Relaxed structures from a DFT study of Ti on Te's site in free-standing monolayer 2H-MoTe2

They can include metastable forms and reference structures, such as a clean host or a free molecule. Learned potentials proposed many of the starting structures, and made any amorphous part.

A slab (Mo81Te161Ti, charge -1, net moment 1 μB), relaxed in r2SCAN+rVV10:
243
Lattice="31.8562 0 0 -15.9281 27.5883 0 0 0 20" pbc="T T F"
Te 28.229 2.027 8.126
Te -1.798 5.274 8.065
Te -14.013 26.454 8.053
Te 14.102 26.517 8.137
Te 3.525 2.026 8.202
Te 1.747 5.099 8.203
Te -3.563 8.262 8.226
Te -12.318 23.434 8.224
Te 7.076 2.038 8.295
Te 10.612 2.042 8.349
Te 21.224 2.043 8.337
Te 24.748 2.048 8.285
Te 5.272 5.087 8.331
Te 8.828 5.101 8.339
Te 19.451 5.106 8.34
Te 22.988 5.109 8.297
Te 26.546 5.126 8.278
Te 0.004 8.212 8.283
Te 3.533 8.17 8.297
Te 7.061 8.16 8.34
Te 17.678 8.169 8.345
Te 21.22 8.174 8.322
Te 24.761 8.193 8.28
Te 19.452 11.236 8.328
Te 22.996 11.249 8.305
Te -5.317 11.278 8.291
Te -1.764 11.288 8.278
Te 1.778 11.263 8.305
Te -7.076 14.319 8.303
Te -3.53 14.332 8.305
Te 0.014 14.329 8.325
Te 3.548 14.314 8.343
Te 14.143 14.294 8.345
Te 17.686 14.296 8.328
Te 21.234 14.303 8.316
Te -8.834 17.364 8.303
Te -5.291 17.379 8.316
Te -1.751 17.386 8.328
Te 1.784 17.383 8.346
Te 12.378 17.361 8.34
Te 15.919 17.359 8.322
Te 19.47 17.357 8.305
Te -10.586 20.409 8.29
Te -7.048 20.427 8.304
Te -3.514 20.441 8.327
Te 0.018 20.444 8.349
Te 10.613 20.429 8.338
Te 14.15 20.425 8.299
Te 17.706 20.415 8.28
Te -8.799 23.479 8.276
Te -5.279 23.498 8.324
Te -1.75 23.505 8.345
Te 8.842 23.495 8.325
Te 12.382 23.483 8.285
Te 15.944 23.499 8.278
Te -10.575 26.548 8.279
Te -7.05 26.56 8.302
Te -3.525 26.567 8.341
Te 7.066 26.564 8.323
Te 10.593 26.556 8.286
Te -0.103 1.983 8.378
Te 14.152 2.043 8.358
Te 17.688 2.042 8.354
Te 12.372 5.104 8.358
Te 15.912 5.105 8.361
Te 10.598 8.163 8.364
Te 14.138 8.166 8.36
Te 5.305 11.233 8.35
Te 8.836 11.228 8.359
Te 12.371 11.228 8.361
Te 15.91 11.231 8.35
Te 7.076 14.3 8.359
Te 10.607 14.295 8.361
Te 5.315 17.373 8.36
Te 8.844 17.365 8.356
Te 3.549 20.441 8.357
Te 7.08 20.434 8.352
Te 1.779 23.505 8.356
Te 5.31 23.501 8.352
Te 0.005 26.569 8.359
Te 3.536 26.567 8.352
Mo 29.855 3.296 9.859
Mo 16.044 27.274 9.853
Mo 28.332 0.03 10.008
Mo 26.567 3.035 10.037
Mo 1.766 3.06 9.992
Mo -0.039 6.094 9.999
Mo -3.502 6.226 10.001
Mo -14.051 24.509 9.998
Mo -10.592 24.472 10.049
Mo 14.145 24.565 10.037
Mo -12.431 27.567 9.995
Mo 7.106 -0.003 10.083
Mo 14.158 -0.001 10.149
Mo 21.243 0 10.133
Mo 24.775 0.013 10.091
Mo 5.261 2.995 10.072
Mo 8.815 3.054 10.125
Mo 12.379 3.061 10.149
Mo 19.462 3.068 10.139
Mo 23.012 3.077 10.105
Mo 3.453 6.119 10.074
Mo 7.053 6.115 10.125
Mo 10.593 6.113 10.149
Mo 17.691 6.13 10.143
Mo 21.237 6.128 10.114
Mo 24.762 6.148 10.067
Mo -5.316 9.221 10.066
Mo -1.802 9.239 10.051
Mo 1.779 9.214 10.085
Mo 5.282 9.17 10.127
Mo 8.82 9.183 10.15
Mo 15.915 9.19 10.147
Mo 19.458 9.196 10.125
Mo 23.006 9.206 10.095
Mo -7.087 12.278 10.094
Mo -3.534 12.286 10.087
Mo 0 12.271 10.1
Mo 3.526 12.266 10.129
Mo 14.145 12.256 10.147
Mo 17.691 12.259 10.129
Mo 21.233 12.261 10.11
Mo -8.844 15.33 10.102
Mo -5.305 15.333 10.104
Mo -1.767 15.34 10.114
Mo 1.777 15.337 10.134
Mo 12.384 15.324 10.144
Mo 15.923 15.321 10.125
Mo 19.465 15.325 10.11
Mo -10.606 18.377 10.093
Mo -7.07 18.39 10.103
Mo -3.527 18.398 10.119
Mo 0.009 18.398 10.137
Mo 10.62 18.391 10.139
Mo 14.156 18.397 10.115
Mo 17.706 18.389 10.095
Mo -12.367 21.437 10.065
Mo -8.822 21.448 10.086
Mo 15.938 21.442 10.067
Mo -5.293 21.451 10.113
Mo -1.759 21.461 10.137
Mo 5.318 21.461 10.15
Mo 8.853 21.464 10.134
Mo 12.402 21.464 10.106
Mo -7.066 24.516 10.098
Mo -3.525 24.522 10.132
Mo 0.009 24.523 10.15
Mo 3.546 24.527 10.149
Mo 7.09 24.531 10.13
Mo 10.634 24.521 10.091
Mo -5.309 27.573 10.127
Mo 17.701 0.003 10.151
Mo 15.921 3.061 10.153
Mo 14.14 6.125 10.155
Mo 12.371 9.187 10.156
Mo 7.07 12.255 10.15
Mo 10.604 12.25 10.156
Mo 5.309 15.326 10.15
Mo 8.842 15.325 10.154
Mo 3.545 18.398 10.151
Mo 7.084 18.395 10.152
Mo 1.781 21.463 10.15
Ti -0.394 1.81 11.186
Te 3.405 1.984 11.839
Te 28.418 2.06 11.817
Te 1.653 5.013 11.842
Te -1.784 5.126 11.814
Te 26.594 5.126 11.791
Te -0.027 8.146 11.806
Te 15.971 23.542 11.79
Te -14.137 26.542 11.817
Te -10.649 26.554 11.804
Te 10.669 26.6 11.844
Te 14.229 26.67 11.804
Te 7.021 2.018 11.897
Te 10.587 2.031 11.921
Te 14.147 2.04 11.945
Te 17.702 2.048 11.943
Te 21.258 2.055 11.916
Te 24.819 2.064 11.876
Te 5.225 5.058 11.857
Te 8.803 5.086 11.93
Te 12.365 5.099 11.946
Te 15.923 5.108 11.942
Te 19.478 5.115 11.926
Te 23.032 5.121 11.894
Te 3.489 8.133 11.898
Te 7.037 8.144 11.931
Te -3.543 8.2 11.854
Te 10.591 8.158 11.942
Te 14.146 8.169 11.947
Te 17.699 8.176 11.933
Te 21.248 8.178 11.901
Te 24.79 8.18 11.871
Te -1.776 11.243 11.88
Te 1.75 11.229 11.905
Te 5.283 11.217 11.922
Te 8.829 11.224 11.947
Te 12.378 11.233 11.947
Te 15.926 11.24 11.933
Te 19.471 11.242 11.915
Te 23.013 11.243 11.894
Te -5.308 11.25 11.873
Te -7.076 14.309 11.897
Te -3.54 14.309 11.899
Te -0.005 14.303 11.908
Te 3.532 14.299 11.934
Te 7.072 14.297 11.946
Te 10.616 14.302 11.943
Te 14.16 14.308 11.933
Te 17.701 14.309 11.915
Te 21.241 14.308 11.899
Te -8.843 17.37 11.896
Te -5.306 17.371 11.902
Te -1.768 17.371 11.92
Te 1.771 17.371 11.937
Te 5.313 17.371 11.944
Te 8.856 17.374 11.943
Te 12.4 17.38 11.927
Te 15.937 17.381 11.901
Te 19.473 17.375 11.894
Te -10.606 20.431 11.872
Te -7.073 20.432 11.898
Te -3.536 20.434 11.92
Te 0.005 20.437 11.936
Te 3.549 20.441 11.946
Te 7.095 20.446 11.94
Te 17.71 20.447 11.87
Te 10.641 20.453 11.917
Te 14.182 20.458 11.894
Te -12.363 23.484 11.851
Te -8.845 23.492 11.879
Te -5.311 23.496 11.906
Te -1.767 23.5 11.936
Te 1.78 23.506 11.946
Te 5.329 23.513 11.936
Te 8.88 23.523 11.913
Te 12.432 23.537 11.877
Te -7.094 26.552 11.904
Te -3.547 26.561 11.933
Te 0.002 26.568 11.943
Te 3.554 26.575 11.94
Te 7.108 26.583 11.914

A slab (Mo36Te71Ti, charge -2), relaxed in rev-vdW-DF2:
108
Lattice="21.2289 0 0 -10.6145 18.3848 0 0 0 20" pbc="T T F"
Te 17.478 1.959 8.049
Te 3.696 1.996 8.103
Te 7.15 2.015 8.246
Te 1.829 5.21 8.166
Te 10.607 2.019 8.294
Te 14.063 2.01 8.257
Te -1.753 5.106 8.266
Te 5.334 5.105 8.308
Te 8.863 5.116 8.3
Te 12.381 5.114 8.299
Te 15.917 5.086 8.301
Te -3.541 8.147 8.317
Te 0.01 8.182 8.299
Te 3.566 8.202 8.315
Te 7.093 8.202 8.311
Te 10.623 8.202 8.333
Te 14.157 8.186 8.323
Te -5.314 11.236 8.343
Te -1.775 11.209 8.334
Te 1.771 11.229 8.317
Te 5.321 11.26 8.34
Te 8.857 11.279 8.334
Te 12.382 11.273 8.333
Te -7.083 14.319 8.313
Te -3.539 14.274 8.311
Te -0.011 14.265 8.32
Te 3.519 14.277 8.307
Te 7.079 14.33 8.304
Te 10.614 14.374 8.349
Te -5.289 17.344 8.305
Te -1.762 17.322 8.287
Te 1.733 17.321 8.28
Te 5.25 17.325 8.288
Te -8.853 17.417 8.251
Te 8.836 17.443 8.279
Te 0.016 2.203 8.407
Mo 19.081 2.958 9.934
Mo 2.108 3.176 9.916
Mo 17.604 0.072 10.042
Mo 5.385 2.986 10.049
Mo 15.85 2.982 10.049
Mo 7.12 0.001 10.088
Mo 0.03 0.085 10.061
Mo 3.539 0.056 10.05
Mo 8.854 3.053 10.098
Mo 12.356 3.056 10.099
Mo -3.517 6.093 10.095
Mo 0.094 6.14 10.077
Mo 3.53 6.138 10.087
Mo 10.625 6.134 10.115
Mo 14.144 6.127 10.109
Mo 7.108 6.152 10.104
Mo -5.298 9.181 10.138
Mo -1.765 9.154 10.13
Mo 1.772 9.196 10.125
Mo 5.33 9.206 10.133
Mo 8.846 9.225 10.134
Mo 12.397 9.222 10.137
Mo 0.002 12.23 10.134
Mo -7.083 12.288 10.143
Mo -3.535 12.251 10.139
Mo 3.523 12.258 10.134
Mo 7.089 12.306 10.138
Mo 10.622 12.301 10.141
Mo -5.298 15.3 10.118
Mo -1.778 15.3 10.12
Mo 1.755 15.304 10.118
Mo 5.282 15.293 10.113
Mo -8.809 15.411 10.114
Mo 8.803 15.408 10.109
Mo -0.011 18.35 10.103
Mo 3.471 18.365 10.085
Ti -0.012 2.649 11.202
Te -1.69 4.951 11.822
Te 7.101 2.026 11.913
Te 10.606 2.022 11.907
Te 14.111 2.017 11.9
Te 17.601 2.008 11.934
Te 3.57 2.054 11.879
Te 1.785 5.042 11.905
Te 15.923 5.044 11.87
Te 5.324 5.067 11.85
Te 8.853 5.102 11.912
Te 12.386 5.097 11.917
Te -3.527 8.106 11.931
Te 0.016 8.13 11.927
Te 3.55 8.155 11.921
Te 7.088 8.173 11.938
Te 10.621 8.183 11.926
Te 14.159 8.159 11.935
Te -5.311 11.234 11.94
Te -1.77 11.2 11.937
Te 1.771 11.218 11.947
Te 5.318 11.256 11.933
Te 8.854 11.276 11.945
Te -3.542 14.296 11.943
Te -0.009 14.281 11.929
Te 3.525 14.299 11.938
Te -7.087 14.352 11.942
Te 7.082 14.362 11.94
Te 10.61 14.406 11.902
Te -1.773 17.347 11.922
Te 1.748 17.346 11.923
Te -5.316 17.392 11.865
Te 5.281 17.372 11.87
Te -8.865 17.526 11.912
Te 8.844 17.543 11.871
Te 12.382 11.27 11.951

A slab (Mo81Te161Ti, charge -2), relaxed in r2SCAN+rVV10:
243
Lattice="31.8562 0 0 -15.9281 27.5883 0 0 0 20" pbc="T T F"
Te 28.085 1.952 8.045
Te 3.714 1.998 8.09
Te 7.184 2.018 8.243
Te 1.833 5.215 8.153
Te -14.16 26.623 8.234
Te 10.666 2.029 8.312
Te 14.172 2.032 8.328
Te 17.679 2.03 8.33
Te 21.181 2.022 8.314
Te 24.659 2.007 8.261
Te -1.755 5.106 8.256
Te 5.346 5.105 8.298
Te 8.886 5.114 8.304
Te 12.411 5.113 8.328
Te 15.932 5.111 8.341
Te 19.456 5.108 8.335
Te 22.985 5.105 8.313
Te 26.536 5.08 8.3
Te -3.537 8.144 8.324
Te 0.015 8.194 8.298
Te 3.567 8.206 8.317
Te 7.099 8.195 8.317
Te 10.635 8.191 8.341
Te 14.169 8.19 8.349
Te 21.238 8.182 8.346
Te 24.783 8.172 8.334
Te 1.778 11.252 8.341
Te 7.062 20.422 8.349
Te 17.692 20.48 8.349
Te -12.39 23.53 8.313
Te -8.831 23.489 8.318
Te -5.294 23.476 8.337
Te -1.769 23.473 8.343
Te 1.751 23.472 8.343
Te 5.274 23.471 8.337
Te 8.808 23.477 8.317
Te 12.378 23.529 8.308
Te 15.924 23.58 8.343
Te -7.033 26.537 8.296
Te -3.518 26.542 8.324
Te -0.008 26.543 8.336
Te 3.502 26.538 8.327
Te 7.009 26.527 8.296
Te 10.537 26.525 8.281
Te -10.579 26.554 8.294
Te 14.136 26.643 8.265
Te 0.012 2.203 8.396
Te 17.702 8.187 8.351
Te -5.304 11.227 8.357
Te -1.767 11.225 8.358
Te 23.012 11.244 8.359
Te 5.32 11.258 8.351
Te 8.86 11.261 8.354
Te 12.399 11.263 8.358
Te 15.935 11.262 8.363
Te 19.472 11.256 8.362
Te -7.077 14.301 8.369
Te -3.539 14.291 8.366
Te -0.001 14.296 8.363
Te 3.541 14.308 8.364
Te 7.085 14.319 8.363
Te 10.627 14.329 8.367
Te 14.165 14.334 8.368
Te 17.701 14.331 8.369
Te 21.239 14.319 8.37
Te -8.85 17.375 8.366
Te -5.309 17.358 8.367
Te -1.772 17.352 8.367
Te 1.764 17.356 8.364
Te 5.304 17.365 8.365
Te 8.851 17.383 8.364
Te 12.395 17.401 8.364
Te 15.931 17.407 8.369
Te 19.465 17.397 8.366
Te -7.075 20.424 8.352
Te -3.538 20.412 8.355
Te -0.007 20.411 8.358
Te 3.523 20.413 8.355
Te -10.623 20.454 8.358
Te 10.617 20.455 8.356
Te 14.161 20.481 8.35
Mo 29.703 2.955 9.905
Mo 2.113 3.177 9.881
Mo 0.029 0.08 10.025
Mo 3.552 0.056 10.02
Mo 28.213 0.06 10.017
Mo 5.406 2.989 10.022
Mo 26.456 2.976 10.03
Mo 7.144 0.006 10.069
Mo 22.949 3.047 10.096
Mo 8.89 3.055 10.088
Mo 12.413 3.063 10.118
Mo 15.926 3.058 10.129
Mo 19.439 3.055 10.122
Mo 0.097 6.143 10.052
Mo 3.538 6.132 10.064
Mo 7.119 6.142 10.088
Mo 10.641 6.131 10.116
Mo 14.166 6.136 10.133
Mo 17.698 6.134 10.135
Mo 21.23 6.125 10.124
Mo 24.764 6.112 10.1
Mo 28.338 6.082 10.079
Mo -5.297 9.172 10.134
Mo -1.76 9.155 10.122
Mo 1.775 9.202 10.115
Mo 5.335 9.202 10.125
Mo 8.857 9.205 10.131
Mo 12.401 9.211 10.141
Mo 15.935 9.208 10.147
Mo 19.471 9.204 10.146
Mo 23.015 9.191 10.139
Mo 0.009 12.25 10.148
Mo 3.542 12.262 10.148
Mo -5.303 21.443 10.144
Mo -1.773 21.44 10.149
Mo 1.757 21.44 10.149
Mo 5.29 21.44 10.144
Mo -12.395 21.506 10.136
Mo -8.836 21.468 10.137
Mo 8.822 21.459 10.136
Mo 12.387 21.507 10.133
Mo 15.928 21.516 10.134
Mo -10.6 24.517 10.099
Mo -7.064 24.514 10.115
Mo -3.53 24.508 10.131
Mo -0.008 24.503 10.138
Mo 3.511 24.503 10.132
Mo 7.042 24.505 10.116
Mo 10.577 24.5 10.098
Mo -14.125 24.622 10.091
Mo 14.113 24.612 10.088
Mo -5.284 27.568 10.108
Mo -1.768 27.576 10.127
Mo 1.752 27.574 10.128
Mo 5.266 27.562 10.111
Mo 8.764 27.565 10.072
Mo -3.538 12.245 10.153
Mo -7.072 12.252 10.156
Mo 7.088 12.275 10.15
Mo 10.629 12.278 10.153
Mo 14.165 12.284 10.156
Mo 17.704 12.281 10.158
Mo 21.243 12.268 10.157
Mo -8.845 15.333 10.162
Mo -5.305 15.317 10.162
Mo -1.77 15.311 10.161
Mo 1.767 15.318 10.16
Mo 5.31 15.326 10.159
Mo 8.851 15.342 10.159
Mo 12.395 15.356 10.16
Mo 15.933 15.357 10.161
Mo 19.47 15.35 10.162
Mo -10.618 18.41 10.155
Mo -7.077 18.391 10.157
Mo -3.539 18.379 10.159
Mo -0.004 18.376 10.159
Mo 3.53 18.38 10.158
Mo 7.072 18.394 10.155
Mo 10.619 18.413 10.154
Mo 14.158 18.437 10.154
Mo 17.701 18.437 10.155
Ti -0.01 2.635 11.164
Te 3.581 2.057 11.828
Te -1.682 4.938 11.782
Te 26.55 5.03 11.842
Te 5.329 5.059 11.816
Te -10.619 26.609 11.829
Te 10.581 26.577 11.841
Te 14.152 26.753 11.826
Te 7.119 2.029 11.877
Te 10.635 2.033 11.896
Te 14.161 2.034 11.921
Te 17.686 2.032 11.924
Te 21.209 2.023 11.905
Te 24.722 2.012 11.872
Te 28.218 2.001 11.887
Te 1.786 5.034 11.859
Te 8.86 5.096 11.89
Te 12.395 5.104 11.917
Te 15.93 5.105 11.924
Te 19.467 5.099 11.92
Te 23.006 5.085 11.899
Te -3.519 8.09 11.905
Te 0.022 8.124 11.898
Te 3.55 8.143 11.89
Te 24.791 8.135 11.916
Te 7.089 8.154 11.913
Te 10.625 8.17 11.919
Te 14.164 8.177 11.933
Te 17.703 8.174 11.935
Te 21.245 8.162 11.927
Te -5.3 11.203 11.94
Te -1.762 11.191 11.926
Te 1.777 11.214 11.935
Te 5.317 11.228 11.933
Te 8.856 11.239 11.937
Te 12.395 11.249 11.944
Te 19.473 11.243 11.946
Te 23.015 11.225 11.943
Te 15.934 11.251 11.945
Te 3.541 14.294 11.95
Te 10.626 14.322 11.948
Te 8.852 17.389 11.949
Te 12.394 17.409 11.949
Te 15.93 17.416 11.946
Te 19.465 17.405 11.95
Te -7.081 20.443 11.941
Te -3.543 20.427 11.946
Te -0.007 20.423 11.948
Te 3.529 20.426 11.946
Te 7.069 20.44 11.942
Te -10.626 20.477 11.929
Te 10.621 20.477 11.928
Te 14.161 20.505 11.932
Te 17.691 20.504 11.936
Te -8.847 23.524 11.916
Te -5.309 23.499 11.922
Te -1.775 23.489 11.936
Te 1.756 23.488 11.937
Te 5.29 23.493 11.925
Te 8.826 23.511 11.916
Te -12.398 23.58 11.909
Te 12.387 23.578 11.907
Te 15.922 23.628 11.873
Te -7.068 26.565 11.897
Te -3.537 26.557 11.919
Te -0.009 26.553 11.926
Te 3.518 26.551 11.921
Te 7.044 26.553 11.903
Te -14.176 26.744 11.866
Te -7.076 14.294 11.952
Te -3.537 14.281 11.953
Te 0 14.281 11.951
Te 7.084 14.309 11.951
Te 14.164 14.33 11.951
Te 17.701 14.328 11.953
Te 21.239 14.314 11.952
Te -8.852 17.383 11.951
Te -5.311 17.363 11.952
Te -1.773 17.354 11.954
Te 1.765 17.357 11.955
Te 5.307 17.368 11.952
